Relaxed crystal structures

CsNa2NbSe4 (I-42m), relaxed in r2SCAN+rVV10:
{"group": "I-42m", "cell": {"a": 7.554, "c": 9.088}, "sites": [["Cs", "2a", 0, 0, 0], ["Na", "4d", 0, 0.5, 0.25], ["Nb", "2b", 0, 0, 0.5], ["Se", "8i", 0.1848, 0.1848, 0.3486]]}

CsNaSe (P4/nmm), relaxed in r2SCAN+rVV10:
{"group": "P4/nmm", "origin": 2, "cell": {"a": 4.94, "c": 8.065}, "sites": [["Na", "2a", 0.75, 0.25, 0], ["Se", "2c", 0.25, 0.25, 0.1957], ["Cs", "2c", 0.25, 0.25, 0.6494]]}

Cs2NaSbCl6 (Fm-3m), relaxed in r2SCAN+rVV10:
{"group": "Fm-3m", "cell": {"a": 10.675}, "sites": [["Sb", "4a", 0, 0, 0], ["Na", "4b", 0.5, 0.5, 0.5], ["Cs", "8c", 0.25, 0.25, 0.25], ["Cl", "24e", 0.2471, 0, 0]]}

Cs2NaPtH5 (P4/mmm), relaxed in r2SCAN+rVV10:
{"group": "P4/mmm", "cell": {"a": 5.94, "c": 4.699}, "sites": [["Pt", "1a", 0, 0, 0], ["Na", "1c", 0.5, 0.5, 0], ["Cs", "2e", 0, 0.5, 0.5], ["H", "4j", 0.1972, 0.1972, 0], ["H", "1d", 0.5, 0.5, 0.5]]}

CsNaH2 (P4/nmm), relaxed in r2SCAN+rVV10:
{"group": "P4/nmm", "origin": 2, "cell": {"a": 4.462, "c": 8.81}, "sites": [["H", "2a", 0.75, 0.25, 0], ["Na", "2c", 0.25, 0.25, 0.0806], ["H", "2c", 0.25, 0.25, 0.3343], ["Cs", "2c", 0.25, 0.25, 0.6822]]}

Cs3Na2H5 (I4/mmm), relaxed in r2SCAN+rVV10:
{"group": "I4/mmm", "cell": {"a": 4.457, "c": 23.971}, "sites": [["Cs", "2a", 0, 0, 0], ["H", "2b", 0, 0, 0.5], ["H", "4e", 0, 0, 0.1278], ["Na", "4e", 0, 0, 0.2208], ["Cs", "4e", 0, 0, 0.3679], ["H", "4d", 0, 0.5, 0.25]]}

Cs2RbNa2H5 (I4/mmm), relaxed in r2SCAN+rVV10:
{"group": "I4/mmm", "cell": {"a": 4.422, "c": 23.506}, "sites": [["Rb", "2a", 0, 0, 0], ["H", "2b", 0, 0, 0.5], ["H", "4e", 0, 0, 0.124], ["Na", "4e", 0, 0, 0.2194], ["Cs", "4e", 0, 0, 0.3685], ["H", "4d", 0, 0.5, 0.25]]}

Cs2Na2H3F (P4/nmm), relaxed in r2SCAN+rVV10:
{"group": "P4/nmm", "origin": 2, "cell": {"a": 4.398, "c": 17.406}, "sites": [["H", "2a", 0.75, 0.25, 0], ["F", "2b", 0.75, 0.25, 0.5], ["Na", "2c", 0.25, 0.25, 0.0411], ["H", "2c", 0.25, 0.25, 0.1703], ["Cs", "2c", 0.25, 0.25, 0.3473], ["Na", "2c", 0.25, 0.25, 0.5369], ["H", "2c", 0.25, 0.25, 0.6644], ["Cs", "2c", 0.25, 0.25, 0.8393]]}

CsRb3NaH5 (P4/nmm), relaxed in r2SCAN+rVV10:
{"group": "P4/nmm", "origin": 2, "cell": {"a": 4.324, "c": 26.578}, "sites": [["H", "2a", 0.75, 0.25, 0], ["Na", "2c", 0.25, 0.25, 0.0273], ["H", "2c", 0.25, 0.25, 0.1119], ["Rb", "2c", 0.25, 0.25, 0.222], ["H", "2c", 0.25, 0.25, 0.3332], ["Rb", "2c", 0.25, 0.25, 0.4444], ["H", "2c", 0.25, 0.25, 0.5555], ["Rb", "2c", 0.25, 0.25, 0.6666], ["H", "2c", 0.25, 0.25, 0.7773], ["Cs", "2c", 0.25, 0.25, 0.8946]]}

CsRb3NaH5 (P4/nmm), relaxed in r2SCAN+rVV10:
{"group": "P4/nmm", "origin": 2, "cell": {"a": 4.324, "c": 53.162}, "sites": [["H", "4f", 0.75, 0.25, 0.0834], ["H", "2c", 0.25, 0.25, 0.0277], ["Na", "2c", 0.25, 0.25, 0.0699], ["Cs", "2c", 0.25, 0.25, 0.1361], ["H", "2c", 0.25, 0.25, 0.1948], ["Rb", "2c", 0.25, 0.25, 0.2501], ["H", "2c", 0.25, 0.25, 0.3056], ["Rb", "2c", 0.25, 0.25, 0.3612], ["H", "2c", 0.25, 0.25, 0.4167], ["Rb", "2c", 0.25, 0.25, 0.4722], ["H", "2c", 0.25, 0.25, 0.5278], ["Rb", "2c", 0.25, 0.25, 0.5833], ["H", "2c", 0.25, 0.25, 0.6388], ["Rb", "2c", 0.25, 0.25, 0.6944], ["H", "2c", 0.25, 0.25, 0.75], ["Rb", "2c", 0.25, 0.25, 0.8056], ["H", "2c", 0.25, 0.25, 0.8607], ["Na", "2c", 0.25, 0.25, 0.903], ["Cs", "2c", 0.25, 0.25, 0.9697]]}

CsRb3NaH5 (R3m), relaxed in r2SCAN+rVV10:
{"group": "R3m", "cell": {"a": 4.061, "c": 51.285}, "sites": [["Na", "3a", 0, 0, 0], ["H", "3a", 0, 0, 0.6917], ["Cs", "3a", 0, 0, 0.3974], ["H", "3a", 0, 0, 0.1023], ["Rb", "3a", 0, 0, 0.8029], ["H", "3a", 0, 0, 0.5039], ["Rb", "3a", 0, 0, 0.2049], ["H", "3a", 0, 0, 0.9059], ["Rb", "3a", 0, 0, 0.6068], ["H", "3a", 0, 0, 0.3082]]}
